Relaxed structures from a DFT study of the Ta vacancy at the top of the slip by 1/2[1-11] on (110) in Ta (Im-3m)

They can include metastable forms and reference structures, such as a clean host or a free molecule. Learned potentials proposed many of the starting structures, and made any amorphous part.

A guest at one site (Ta107), relaxed in r2SCAN with the slip held:
107
Lattice="7.6326 -5.3971 0 1.9081 10.7941 0 -1.4311 0 21.1746" pbc="T T T"
Ta 5.719 -4.05 1.106
Ta 7.632 -1.351 1.1
Ta 1.914 -1.348 1.104
Ta 4.77 -1.347 1.091
Ta 6.679 1.344 1.111
Ta 0.955 1.353 1.101
Ta 3.819 1.356 1.105
Ta 5.723 4.042 1.107
Ta 8.588 4.045 1.101
Ta 2.861 4.053 1.11
Ta 1.908 6.746 1.102
Ta 4.769 6.745 1.09
Ta 3.816 -2.7 3.417
Ta 6.709 -2.699 3.431
Ta 0.002 -0.002 3.448
Ta 2.867 0.038 3.424
Ta 6.675 5.36 3.426
Ta 2.836 8.095 3.432
Ta 5.733 -0.009 3.454
Ta 1.901 2.703 3.469
Ta 4.769 2.699 3.467
Ta 7.64 2.696 3.469
Ta 0.951 5.397 3.467
Ta 3.805 5.406 3.456
Ta 5.669 -4.031 5.687
Ta 1.965 -1.363 5.684
Ta 4.804 -1.357 5.769
Ta 7.654 -1.417 5.799
Ta 0.953 1.265 5.848
Ta 6.677 1.305 5.792
Ta 3.833 1.352 5.792
Ta 5.709 4.044 5.791
Ta 2.863 4.09 5.79
Ta 1.885 6.812 5.797
Ta 4.735 6.755 5.771
Ta 8.589 4.134 5.852
Ta 6.812 -3.199 8.068
Ta 3.82 -2.696 8.078
Ta 5.744 -0.249 8.143
Ta 2.809 0.091 8.06
Ta 7.559 2.577 8.13
Ta 4.768 2.699 8.148
Ta 1.981 2.824 8.128
Ta 6.723 5.31 8.053
Ta 3.795 5.645 8.142
Ta 2.737 8.583 8.058
Ta 0.955 5.4 8.15
Ta 5.28 -2.702 10.499
Ta 1.381 0.031 10.49
Ta 4.248 -0.009 10.548
Ta 5.294 5.407 10.546
Ta 8.153 5.373 10.484
Ta 4.257 8.108 10.497
Ta 7.137 0.067 10.619
Ta 3.344 2.664 10.625
Ta 6.194 2.725 10.622
Ta 0.473 2.778 10.565
Ta 2.412 5.323 10.619
Ta 1.439 8.014 10.559
Ta 3.337 -1.364 12.903
Ta 6.182 -1.345 12.917
Ta -0.492 1.349 12.869
Ta 2.363 1.317 12.9
Ta 5.229 1.347 12.933
Ta 1.424 4.038 12.925
Ta 4.308 4.055 12.932
Ta 7.177 4.078 12.895
Ta 3.358 6.744 12.915
Ta 0.483 6.756 12.923
Ta 6.206 6.762 12.902
Ta 2.403 9.439 12.87
Ta 5.25 -2.701 15.228
Ta 1.426 -0.005 15.225
Ta 4.29 -0.007 15.238
Ta 7.154 0 15.245
Ta 0.475 2.691 15.238
Ta 3.34 2.691 15.244
Ta 6.198 2.706 15.242
Ta 2.39 5.396 15.247
Ta 5.251 5.406 15.234
Ta 8.114 5.403 15.225
Ta 1.432 8.102 15.232
Ta 4.291 8.097 15.226
Ta 3.341 -1.35 17.584
Ta 6.206 -1.349 17.587
Ta -0.475 1.349 17.581
Ta 2.386 1.347 17.585
Ta 5.247 1.352 17.595
Ta 1.431 4.046 17.59
Ta 4.29 4.048 17.593
Ta 7.155 4.049 17.584
Ta 0.474 6.747 17.584
Ta 3.336 6.747 17.586
Ta 6.202 6.749 17.583
Ta 2.387 9.442 17.577
Ta 5.249 -2.704 19.93
Ta 1.429 0 19.927
Ta 4.295 0.003 19.933
Ta 7.154 0 19.929
Ta 0.477 2.7 19.929
Ta 3.34 2.699 19.936
Ta 6.199 2.697 19.932
Ta 2.383 5.395 19.934
Ta 5.252 5.398 19.93
Ta 8.109 5.394 19.922
Ta 1.431 8.099 19.931
Ta 4.294 8.096 19.919

A guest at one site (Ta107), relaxed in r2SCAN with the slip held:
107
Lattice="7.6326 -5.3971 0 1.9081 10.7941 0 -1.4311 0 21.1746" pbc="T T T"
Ta 5.729 -4.07 1.093
Ta 1.884 -1.353 1.095
Ta 4.768 -1.351 1.076
Ta 7.655 -1.344 1.096
Ta 6.674 1.341 1.103
Ta 0.955 1.351 1.132
Ta 3.813 1.371 1.094
Ta 2.853 4.033 1.126
Ta 5.724 4.047 1.112
Ta 8.595 4.062 1.125
Ta 1.909 6.745 1.114
Ta 4.776 6.756 1.103
Ta 6.63 -2.665 3.373
Ta 2.91 -0.034 3.373
Ta 7.628 2.689 3.431
Ta 3.821 5.407 3.43
Ta 3.814 -2.706 3.453
Ta 5.727 0.008 3.454
Ta 4.751 2.69 3.458
Ta 0.948 5.378 3.46
Ta 6.698 5.408 3.458
Ta 2.868 8.115 3.458
Ta 0.052 0.069 3.556
Ta 1.857 2.626 3.56
Ta 5.857 -4.036 5.742
Ta 3.686 1.34 5.742
Ta 6.66 1.326 5.745
Ta 4.79 6.768 5.744
Ta 7.661 -1.483 5.752
Ta 4.77 -1.351 5.759
Ta 1.878 -1.216 5.751
Ta 5.723 4.046 5.753
Ta 8.547 3.98 5.752
Ta 2.902 4.117 5.754
Ta 1.909 6.747 5.758
Ta 0.046 0.057 7.964
Ta 1.866 2.641 7.968
Ta 3.798 -2.729 8.086
Ta 2.916 -0.035 8.148
Ta 5.743 0.027 8.085
Ta 4.747 2.687 8.069
Ta 7.626 2.701 8.104
Ta 0.954 5.366 8.087
Ta 3.819 5.398 8.105
Ta 6.699 5.407 8.066
Ta 2.863 8.133 8.086
Ta 6.627 -2.667 8.152
Ta 1.407 -0.012 10.541
Ta 0.502 2.706 10.543
Ta 3.32 2.696 10.527
Ta 8.132 5.401 10.525
Ta 5.242 -2.695 10.603
Ta 4.3 0.006 10.602
Ta 7.161 0.007 10.572
Ta 6.189 2.697 10.568
Ta 2.39 5.403 10.583
Ta 5.261 5.402 10.568
Ta 1.423 8.083 10.582
Ta 4.285 8.085 10.571
Ta 6.208 -1.35 12.928
Ta 3.334 -1.348 12.928
Ta -0.474 1.347 12.911
Ta 2.381 1.35 12.91
Ta 5.244 1.351 12.922
Ta 1.435 4.044 12.919
Ta 4.293 4.047 12.916
Ta 7.154 4.048 12.916
Ta 0.478 6.744 12.928
Ta 3.339 6.748 12.926
Ta 6.208 6.747 12.921
Ta 2.379 9.447 12.915
Ta 5.249 -2.697 15.244
Ta 1.429 0.001 15.237
Ta 4.29 0 15.244
Ta 0.481 2.696 15.244
Ta 3.341 2.698 15.24
Ta 6.2 2.697 15.246
Ta 2.39 5.397 15.247
Ta 5.249 5.397 15.242
Ta 8.107 5.399 15.243
Ta 1.427 8.097 15.245
Ta 4.291 8.097 15.247
Ta 7.159 -0.005 15.251
Ta 6.206 -1.354 17.599
Ta 3.338 -1.348 17.584
Ta -0.477 1.35 17.594
Ta 2.38 1.349 17.596
Ta 5.251 1.35 17.593
Ta 4.294 4.048 17.589
Ta 7.15 4.043 17.594
Ta 1.437 4.05 17.595
Ta 0.476 6.746 17.591
Ta 3.336 6.745 17.592
Ta 6.206 6.747 17.595
Ta 2.381 9.45 17.596
Ta 5.245 -2.693 19.947
Ta 1.433 -0.004 19.946
Ta 4.295 0.002 19.917
Ta 7.157 0.001 19.938
Ta 0.479 2.697 19.944
Ta 3.342 2.7 19.937
Ta 6.202 2.698 19.946
Ta 2.387 5.397 19.946
Ta 5.246 5.395 19.936
Ta 8.109 5.399 19.944
Ta 1.427 8.095 19.936
Ta 4.289 8.092 19.915

A guest at one site (Ta107), relaxed in r2SCAN with the slip held:
107
Lattice="7.6326 -5.3971 0 1.9081 10.7941 0 -1.4311 0 21.1746" pbc="T T T"
Ta 5.678 -4.012 1.032
Ta 1.955 -1.384 1.032
Ta 7.629 -1.372 1.118
Ta 4.772 -1.341 1.114
Ta 3.795 1.342 1.115
Ta 6.671 1.338 1.086
Ta 2.871 4.057 1.087
Ta 5.747 4.057 1.116
Ta 4.768 6.738 1.114
Ta 1.911 6.766 1.116
Ta 0.905 1.278 1.233
Ta 8.636 4.121 1.234
Ta 6.718 -2.835 3.428
Ta 3.817 -2.698 3.427
Ta 2.711 -0.011 3.428
Ta 5.701 -0.028 3.43
Ta 7.58 2.621 3.43
Ta 4.772 2.699 3.431
Ta 1.96 2.777 3.432
Ta 0.955 5.396 3.432
Ta 3.84 5.424 3.43
Ta 6.829 5.409 3.428
Ta 2.823 8.231 3.426
Ta 0.907 1.27 5.61
Ta 8.634 4.128 5.612
Ta 7.635 -1.368 5.725
Ta 4.773 -1.342 5.728
Ta 3.798 1.342 5.726
Ta 5.741 4.053 5.725
Ta 4.767 6.74 5.728
Ta 1.906 6.765 5.722
Ta 5.68 -4.007 5.798
Ta 1.954 -1.39 5.798
Ta 6.672 1.341 5.754
Ta 2.868 4.057 5.755
Ta 3.817 -2.699 8.096
Ta 6.698 -2.698 8.098
Ta 0 -0.002 8.055
Ta 2.858 0.013 8.094
Ta 5.721 -0.006 8.087
Ta 1.902 2.695 8.065
Ta 4.77 2.701 8.072
Ta 7.638 2.702 8.065
Ta 0.953 5.398 8.077
Ta 3.817 5.403 8.087
Ta 6.685 5.384 8.093
Ta 2.845 8.094 8.098
Ta 5.251 -2.7 10.579
Ta 1.422 0 10.566
Ta 4.292 -0.007 10.581
Ta 7.155 0.007 10.573
Ta 0.488 2.705 10.57
Ta 3.34 2.695 10.564
Ta 6.198 2.701 10.565
Ta 2.388 5.397 10.572
Ta 5.249 5.398 10.58
Ta 8.118 5.397 10.568
Ta 1.419 8.092 10.569
Ta 4.293 8.096 10.579
Ta 6.203 -1.351 12.931
Ta 3.341 -1.349 12.929
Ta 2.386 1.348 12.924
Ta 5.248 1.346 12.929
Ta -0.475 1.351 12.929
Ta 1.433 4.048 12.927
Ta 4.293 4.048 12.928
Ta 7.151 4.05 12.929
Ta 0.476 6.748 12.926
Ta 3.338 6.745 12.929
Ta 6.201 6.748 12.93
Ta 2.384 9.444 12.923
Ta 7.155 0 15.248
Ta 3.34 2.698 15.247
Ta 4.291 8.096 15.241
Ta 5.251 -2.704 15.258
Ta 1.428 0 15.254
Ta 4.296 0.002 15.252
Ta 0.482 2.701 15.253
Ta 6.197 2.696 15.253
Ta 2.383 5.395 15.251
Ta 5.252 5.398 15.256
Ta 8.11 5.397 15.253
Ta 1.427 8.101 15.255
Ta 3.341 -1.349 17.581
Ta 6.205 -1.346 17.6
Ta -0.475 1.348 17.607
Ta 5.246 1.349 17.608
Ta 2.388 1.351 17.598
Ta 1.433 4.046 17.608
Ta 4.289 4.046 17.599
Ta 7.154 4.049 17.606
Ta 0.474 6.743 17.598
Ta 3.337 6.747 17.579
Ta 6.201 6.75 17.611
Ta 2.387 9.442 17.609
Ta 5.272 -2.694 19.931
Ta 1.424 0.023 19.93
Ta 4.286 -0.01 19.941
Ta 2.394 5.408 19.94
Ta 5.253 5.375 19.931
Ta 1.405 8.092 19.931
Ta 4.292 8.095 19.92
Ta 7.157 0 19.955
Ta 0.468 2.683 19.964
Ta 3.34 2.7 19.953
Ta 6.212 2.714 19.963
Ta 8.109 5.396 19.974

A guest at one site (Ta107), relaxed in r2SCAN with the slip held:
107
Lattice="7.6326 -5.3971 0 1.9081 10.7941 0 -1.4311 0 21.1746" pbc="T T T"
Ta 5.887 -4.035 1.09
Ta 7.677 -1.499 1.088
Ta 4.771 -1.349 1.089
Ta 1.864 -1.199 1.091
Ta 3.653 1.337 1.09
Ta 6.655 1.315 1.088
Ta 5.724 4.048 1.09
Ta 8.531 3.968 1.09
Ta 2.919 4.127 1.093
Ta 1.908 6.746 1.089
Ta 4.793 6.779 1.088
Ta 0.042 0.064 3.298
Ta 1.866 2.634 3.302
Ta 3.815 -2.706 3.406
Ta 5.729 0.005 3.406
Ta 4.749 2.689 3.403
Ta 7.623 2.687 3.434
Ta 0.952 5.375 3.401
Ta 3.823 5.411 3.435
Ta 6.696 5.404 3.403
Ta 2.866 8.121 3.402
Ta 6.635 -2.668 3.49
Ta 2.907 -0.031 3.491
Ta 5.73 -4.076 5.747
Ta 1.889 -1.351 5.749
Ta 7.654 -1.346 5.749
Ta 6.674 1.338 5.736
Ta 0.954 1.351 5.704
Ta 3.811 1.376 5.746
Ta 2.85 4.036 5.719
Ta 5.723 4.046 5.723
Ta 8.596 4.06 5.718
Ta 1.908 6.748 5.721
Ta 4.776 6.756 5.735
Ta 4.772 -1.35 5.751
Ta 3.816 -2.7 8.104
Ta 6.676 -2.701 8.084
Ta 0.002 0.002 8.081
Ta 2.867 0.002 8.081
Ta 5.727 -0.006 8.105
Ta 1.905 2.702 8.082
Ta 4.773 2.7 8.088
Ta 7.634 2.697 8.083
Ta 0.954 5.401 8.089
Ta 3.814 5.4 8.082
Ta 6.674 5.388 8.09
Ta 2.86 8.098 8.088
Ta 5.246 -2.698 10.582
Ta 1.431 -0.003 10.571
Ta 4.294 -0.001 10.58
Ta 7.158 0.001 10.586
Ta 0.478 2.697 10.577
Ta 3.34 2.698 10.576
Ta 6.205 2.701 10.578
Ta 2.386 5.396 10.578
Ta 5.245 5.397 10.578
Ta 8.108 5.399 10.581
Ta 1.431 8.098 10.579
Ta 4.289 8.094 10.581
Ta 6.204 -1.355 12.94
Ta 3.339 -1.347 12.924
Ta -0.476 1.349 12.934
Ta 2.383 1.349 12.936
Ta 5.252 1.352 12.934
Ta 1.435 4.049 12.935
Ta 4.293 4.048 12.928
Ta 7.152 4.044 12.934
Ta 0.478 6.745 12.931
Ta 3.335 6.744 12.933
Ta 6.203 6.748 12.938
Ta 2.382 9.45 12.935
Ta 4.296 0.003 15.239
Ta 4.292 8.095 15.238
Ta 5.244 -2.695 15.269
Ta 1.433 -0.004 15.266
Ta 7.159 0.001 15.259
Ta 0.477 2.696 15.265
Ta 3.343 2.702 15.257
Ta 6.2 2.697 15.265
Ta 2.386 5.397 15.266
Ta 5.245 5.395 15.255
Ta 8.108 5.399 15.264
Ta 1.429 8.093 15.257
Ta 3.339 -1.347 17.584
Ta 6.226 -1.344 17.594
Ta -0.476 1.348 17.634
Ta 5.239 1.341 17.603
Ta 2.38 1.376 17.595
Ta 1.421 4.034 17.626
Ta 4.294 4.049 17.614
Ta 7.166 4.059 17.624
Ta 0.478 6.745 17.617
Ta 6.206 6.721 17.593
Ta 3.347 6.756 17.603
Ta 2.36 9.439 17.593
Ta 5.196 -2.663 19.866
Ta 1.479 -0.036 19.867
Ta 6.194 2.688 19.923
Ta 2.393 5.407 19.925
Ta 4.295 0.01 19.951
Ta 7.152 -0.023 19.957
Ta 3.318 2.691 19.958
Ta 5.271 5.406 19.956
Ta 1.435 8.118 19.956
Ta 4.29 8.087 19.951
Ta 6.253 -5.326 20.069
Ta 0.426 2.626 20.071

A guest at one site (Ta107), relaxed in r2SCAN with the slip held:
107
Lattice="7.6326 -5.3971 0 1.9081 10.7941 0 -1.4311 0 21.1746" pbc="T T T"
Ta 1.958 -1.279 0.947
Ta 3.766 1.277 0.945
Ta 5.721 -4.055 1.066
Ta 4.819 -1.385 1.147
Ta 7.637 -1.34 1.066
Ta 6.657 1.339 1.062
Ta 2.86 4.025 1.064
Ta 5.733 4.058 1.091
Ta 8.608 4.058 1.063
Ta 1.899 6.736 1.091
Ta 4.772 6.768 1.062
Ta 0.906 1.386 1.15
Ta 3.793 -2.701 3.428
Ta 6.679 -2.697 3.438
Ta 0.005 -0.023 3.429
Ta 2.862 -0.001 3.388
Ta 5.719 0.024 3.428
Ta 1.932 2.7 3.429
Ta 4.762 2.685 3.396
Ta 7.633 2.7 3.408
Ta 0.948 5.389 3.42
Ta 3.816 5.396 3.405
Ta 6.683 5.406 3.419
Ta 2.871 8.107 3.395
Ta 4.772 -1.353 5.73
Ta 1.908 -1.35 5.732
Ta 3.817 1.348 5.733
Ta 0.952 1.352 5.732
Ta 6.681 1.352 5.741
Ta 2.865 4.047 5.74
Ta 5.724 4.048 5.733
Ta 8.585 4.049 5.742
Ta 1.908 6.747 5.734
Ta 4.767 6.745 5.74
Ta 5.721 -4.05 5.757
Ta 7.636 -1.346 5.758
Ta 3.811 -2.696 8.09
Ta 6.681 -2.695 8.102
Ta 0.004 0.003 8.09
Ta 2.865 -0.002 8.097
Ta 5.72 0.002 8.091
Ta 1.911 2.694 8.093
Ta 4.775 2.701 8.092
Ta 7.632 2.698 8.097
Ta 0.954 5.394 8.095
Ta 3.816 5.395 8.098
Ta 6.679 5.4 8.097
Ta 2.856 8.092 8.097
Ta 5.245 -2.702 10.578
Ta 1.429 0.002 10.583
Ta 4.29 -0.003 10.59
Ta 7.155 -0.003 10.583
Ta 0.482 2.696 10.59
Ta 3.345 2.702 10.583
Ta 6.202 2.699 10.584
Ta 2.386 5.399 10.582
Ta 5.248 5.4 10.585
Ta 8.114 5.395 10.589
Ta 1.427 8.093 10.589
Ta 4.29 8.1 10.587
Ta 3.341 -1.352 12.948
Ta 6.205 -1.348 12.924
Ta 2.385 1.35 12.948
Ta 5.249 1.348 12.939
Ta -0.479 1.353 12.95
Ta 1.434 4.049 12.941
Ta 4.294 4.047 12.946
Ta 7.153 4.046 12.94
Ta 0.478 6.746 12.947
Ta 3.337 6.747 12.941
Ta 6.198 6.743 12.922
Ta 2.384 9.446 12.947
Ta 5.247 -2.7 15.242
Ta 1.432 0.001 15.292
Ta 4.288 0.023 15.251
Ta 7.151 -0.009 15.261
Ta 0.5 2.701 15.253
Ta 3.33 2.687 15.285
Ta 6.201 2.697 15.272
Ta 2.386 5.398 15.275
Ta 5.253 5.405 15.261
Ta 8.115 5.373 15.252
Ta 1.439 8.109 15.284
Ta 4.27 8.094 15.252
Ta 3.388 -1.386 17.53
Ta -0.526 1.385 17.534
Ta 6.204 -1.343 17.614
Ta 5.226 1.339 17.617
Ta 1.429 4.026 17.619
Ta 4.302 4.059 17.589
Ta 7.178 4.058 17.618
Ta 0.468 6.736 17.589
Ta 6.197 6.737 17.614
Ta 3.341 6.769 17.616
Ta 2.336 1.279 17.734
Ta 2.435 9.517 17.735
Ta 5.247 -2.699 19.927
Ta 2.342 -2.55 19.924
Ta -1.266 0.015 19.931
Ta 4.128 -0.015 19.924
Ta 7.13 -0.031 19.926
Ta 0.52 2.55 19.931
Ta 6.201 2.699 19.927
Ta 3.396 2.776 19.927
Ta 2.385 5.397 19.927
Ta 5.273 5.428 19.928
Ta 1.374 8.018 19.927
